Relaxed structures: P-3m1 PtS2(0001) on Fm-3m KCl(100)

9 cells of PtS2(0001) on 5 of KCl(100), with [1-100] along [001]; the film is strained by +1.3% and −2.5% in the plane and +1.0% along its normal. The learned potential PET-MAD placed the film on the substrate, for up to three pairs of terminations. DFT then relaxed up to 6 Å on each side of the interface, with the rest of the substrate held and the rest of the film rigid, and the same atoms of each slab alone.

The interface (30 Cl, 30 K, 45 Pt and 90 S atoms), relaxed in r2SCAN+rVV10:
195
Lattice="4.4126 4.4126 0 -13.2377 8.8252 0 0 0 56" pbc="T T F"
Cl -0.003 0.002 7.15
Cl -4.415 4.414 7.15
Cl -0.003 4.414 7.15
Cl -8.828 8.827 7.15
Cl -4.415 8.827 7.15
K -2.207 2.208 7.176
K 2.205 2.208 7.176
K -6.62 6.621 7.176
K -2.207 6.621 7.176
K -6.62 11.033 7.176
K 0.007 0.005 10.268
Cl -2.204 2.209 10.268
Cl 2.209 2.209 10.268
K -4.405 4.418 10.268
K 0.007 4.418 10.268
Cl -6.617 6.622 10.268
Cl -2.204 6.622 10.268
K -8.818 8.83 10.268
K -4.405 8.83 10.268
Cl -6.617 11.035 10.268
Cl 0 0 13.392
K -2.206 2.206 13.392
K 2.206 2.206 13.392
Cl -4.413 4.413 13.392
Cl 0 4.413 13.392
K -6.619 6.619 13.392
K -2.206 6.619 13.392
Cl -8.825 8.825 13.392
Cl -4.413 8.825 13.392
K -6.619 11.031 13.392
K 0 0 16.512
Cl -2.206 2.206 16.512
Cl 2.206 2.206 16.512
K -4.413 4.413 16.512
K 0 4.413 16.512
Cl -6.619 6.619 16.512
Cl -2.206 6.619 16.512
K -8.825 8.825 16.512
K -4.413 8.825 16.512
Cl -6.619 11.031 16.512
Cl 0.006 0.01 19.633
K -2.206 2.211 19.622
K 2.212 2.216 19.633
Cl -4.409 4.421 19.631
Cl 0.001 4.416 19.628
K -6.615 6.627 19.628
K -2.203 6.627 19.627
Cl -8.826 8.83 19.628
Cl -4.408 8.833 19.631
K -6.619 11.036 19.622
K 0.01 0.017 22.739
Cl -2.208 2.208 22.706
Cl 2.233 2.241 22.74
K -4.404 4.427 22.734
K 0.006 4.427 22.726
Cl -6.601 6.639 22.724
Cl -2.195 6.643 22.723
K -8.818 8.839 22.726
K -4.405 8.842 22.734
Cl -6.625 11.037 22.706
S 1.102 1.13 25.831
S -1.334 3.605 25.819
S 2.089 4.575 25.819
S -7.23 5.057 25.825
S -3.798 6.037 25.825
S -0.346 7.024 25.815
S -9.662 7.52 25.82
S -6.243 8.508 25.816
S -8.691 10.943 25.819
Pt -2.789 2.142 27.064
Pt 0.639 3.12 27.069
Pt 4.069 4.098 27.076
Pt -5.245 4.588 27.072
Pt -1.811 5.575 27.065
Pt -7.692 7.044 27.065
Pt -4.266 8.023 27.072
Pt -10.146 9.493 27.069
Pt -6.712 10.478 27.064
S -0.813 1.665 28.302
S 2.611 2.64 28.306
S -3.262 4.122 28.295
S 0.171 5.103 28.291
S -5.719 6.564 28.303
S -2.291 7.548 28.304
S -11.602 8.042 28.302
S -8.163 9.026 28.292
S -4.732 10.005 28.296
S 1.2 1.23 31.002
S -1.251 3.681 31.002
S 2.181 4.662 31.002
S -7.135 5.152 31.002
S -3.703 6.132 31.002
S -0.271 7.113 31.002
S -9.586 7.603 31.002
S -6.154 8.584 31.002
S -8.606 11.035 31.002
Pt -2.708 2.227 32.241
Pt 0.724 3.208 32.241
Pt 4.156 4.188 32.241
Pt -5.159 4.678 32.241
Pt -1.727 5.659 32.241
Pt -7.611 7.13 32.241
Pt -4.179 8.11 32.241
Pt -10.062 9.581 32.241
Pt -6.63 10.562 32.241
S -0.732 1.752 33.479
S 2.701 2.733 33.479
S -3.183 4.204 33.479
S 0.249 5.184 33.479
S -5.634 6.655 33.479
S -2.202 7.636 33.479
S -11.518 8.126 33.479
S -8.086 9.107 33.479
S -4.654 10.087 33.479
S 1.2 1.23 36.148
S -1.251 3.681 36.148
S 2.181 4.662 36.148
S -7.135 5.152 36.148
S -3.703 6.132 36.148
S -0.271 7.113 36.148
S -9.586 7.603 36.148
S -6.154 8.584 36.148
S -8.606 11.035 36.148
Pt -2.708 2.227 37.387
Pt 0.724 3.208 37.387
Pt 4.156 4.188 37.387
Pt -5.159 4.678 37.387
Pt -1.727 5.659 37.387
Pt -7.611 7.13 37.387
Pt -4.179 8.11 37.387
Pt -10.062 9.581 37.387
Pt -6.63 10.562 37.387
S -0.732 1.752 38.626
S 2.701 2.733 38.626
S -3.183 4.204 38.626
S 0.249 5.184 38.626
S -5.634 6.655 38.626
S -2.202 7.636 38.626
S -11.518 8.126 38.626
S -8.086 9.107 38.626
S -4.654 10.087 38.626
S 1.2 1.23 41.294
S -1.251 3.681 41.294
S 2.181 4.662 41.294
S -7.135 5.152 41.294
S -3.703 6.132 41.294
S -0.271 7.113 41.294
S -9.586 7.603 41.294
S -6.154 8.584 41.294
S -8.606 11.035 41.294
Pt -2.708 2.227 42.533
Pt 0.724 3.208 42.533
Pt 4.156 4.188 42.533
Pt -5.159 4.678 42.533
Pt -1.727 5.659 42.533
Pt -7.611 7.13 42.533
Pt -4.179 8.11 42.533
Pt -10.062 9.581 42.533
Pt -6.63 10.562 42.533
S -0.732 1.752 43.772
S 2.701 2.733 43.772
S -3.183 4.204 43.772
S 0.249 5.184 43.772
S -5.634 6.655 43.772
S -2.202 7.636 43.772
S -11.518 8.126 43.772
S -8.086 9.107 43.772
S -4.654 10.087 43.772
S 1.279 1.303 46.42
S -1.172 3.754 46.42
S 2.26 4.735 46.42
S -7.055 5.225 46.42
S -3.623 6.205 46.42
S -0.191 7.186 46.42
S -9.507 7.676 46.42
S -6.075 8.657 46.42
S -8.526 11.108 46.42
Pt -2.624 2.302 47.648
Pt 0.808 3.282 47.648
Pt 4.24 4.263 47.648
Pt -5.075 4.753 47.648
Pt -1.643 5.734 47.648
Pt -7.527 7.205 47.648
Pt -4.095 8.185 47.648
Pt -9.978 9.656 47.648
Pt -6.546 10.637 47.648
S -0.645 1.83 48.896
S 2.787 2.811 48.896
S -3.096 4.282 48.896
S 0.336 5.262 48.896
S -5.548 6.733 48.896
S -2.116 7.714 48.896
S -11.431 8.204 48.896
S -7.999 9.185 48.896
S -4.567 10.165 48.896

The strained slab of P-3m1 PtS2(0001) alone (45 Pt and 90 S atoms), relaxed in r2SCAN+rVV10:
135
Lattice="4.4126 4.4126 0 -13.2377 8.8252 0 0 0 38.4" pbc="T T F"
S 1.119 1.148 7.691
S -1.331 3.599 7.692
S 2.101 4.58 7.692
S -7.216 5.07 7.692
S -3.783 6.05 7.692
S -0.351 7.032 7.692
S -9.667 7.521 7.692
S -6.235 8.502 7.693
S -8.686 10.953 7.691
Pt -2.785 2.145 8.941
Pt 0.647 3.126 8.941
Pt 4.079 4.106 8.94
Pt -5.236 4.597 8.941
Pt -1.804 5.577 8.941
Pt -7.688 7.048 8.941
Pt -4.256 8.028 8.941
Pt -10.14 9.499 8.94
Pt -6.708 10.48 8.941
S -0.806 1.674 10.168
S 2.627 2.656 10.169
S -3.257 4.127 10.169
S 0.175 5.107 10.169
S -5.708 6.579 10.168
S -2.276 7.559 10.169
S -11.592 8.049 10.169
S -8.162 9.029 10.169
S -4.728 10.009 10.169
S 1.201 1.235 12.815
S -1.251 3.687 12.815
S 2.181 4.667 12.815
S -7.134 5.157 12.815
S -3.702 6.138 12.815
S -0.27 7.119 12.815
S -9.586 7.609 12.815
S -6.154 8.589 12.815
S -8.605 11.041 12.815
Pt -2.707 2.233 14.053
Pt 0.725 3.213 14.053
Pt 4.157 4.194 14.053
Pt -5.159 4.684 14.053
Pt -1.727 5.665 14.053
Pt -7.61 7.136 14.053
Pt -4.178 8.116 14.053
Pt -10.062 9.587 14.053
Pt -6.63 10.568 14.053
S -0.731 1.758 15.292
S 2.701 2.739 15.292
S -3.182 4.21 15.292
S 0.25 5.19 15.292
S -5.634 6.661 15.292
S -2.202 7.642 15.292
S -11.517 8.132 15.292
S -8.085 9.113 15.292
S -4.653 10.093 15.292
S 1.201 1.235 17.961
S -1.251 3.687 17.961
S 2.181 4.667 17.961
S -7.134 5.157 17.961
S -3.702 6.138 17.961
S -0.27 7.119 17.961
S -9.586 7.609 17.961
S -6.154 8.589 17.961
S -8.605 11.041 17.961
Pt -2.707 2.233 19.2
Pt 0.725 3.213 19.2
Pt 4.157 4.194 19.2
Pt -5.159 4.684 19.2
Pt -1.727 5.665 19.2
Pt -7.61 7.136 19.2
Pt -4.178 8.116 19.2
Pt -10.062 9.587 19.2
Pt -6.63 10.568 19.2
S -0.731 1.758 20.438
S 2.701 2.739 20.438
S -3.182 4.21 20.438
S 0.25 5.19 20.438
S -5.634 6.661 20.438
S -2.202 7.642 20.438
S -11.517 8.132 20.438
S -8.085 9.113 20.438
S -4.653 10.093 20.438
S 1.201 1.235 23.107
S -1.251 3.687 23.107
S 2.181 4.667 23.107
S -7.134 5.157 23.107
S -3.702 6.138 23.107
S -0.27 7.119 23.107
S -9.586 7.609 23.107
S -6.154 8.589 23.107
S -8.605 11.041 23.107
Pt -2.707 2.233 24.346
Pt 0.725 3.213 24.346
Pt 4.157 4.194 24.346
Pt -5.159 4.684 24.346
Pt -1.727 5.665 24.346
Pt -7.61 7.136 24.346
Pt -4.178 8.116 24.346
Pt -10.062 9.587 24.346
Pt -6.63 10.568 24.346
S -0.731 1.758 25.584
S 2.701 2.739 25.584
S -3.182 4.21 25.584
S 0.25 5.19 25.584
S -5.634 6.661 25.584
S -2.202 7.642 25.584
S -11.517 8.132 25.584
S -8.085 9.113 25.584
S -4.653 10.093 25.584
S 1.28 1.308 28.232
S -1.171 3.76 28.232
S 2.261 4.74 28.232
S -7.055 5.231 28.232
S -3.623 6.211 28.232
S -0.191 7.192 28.232
S -9.506 7.682 28.232
S -6.074 8.662 28.232
S -8.526 11.114 28.232
Pt -2.623 2.308 29.46
Pt 0.809 3.288 29.46
Pt 4.241 4.269 29.46
Pt -5.075 4.759 29.46
Pt -1.643 5.739 29.46
Pt -7.526 7.21 29.46
Pt -4.094 8.191 29.46
Pt -9.977 9.662 29.46
Pt -6.545 10.642 29.46
S -0.644 1.836 30.709
S 2.788 2.817 30.709
S -3.096 4.287 30.709
S 0.336 5.268 30.709
S -5.547 6.739 30.709
S -2.115 7.719 30.709
S -11.431 8.21 30.709
S -7.999 9.19 30.709
S -4.567 10.171 30.709
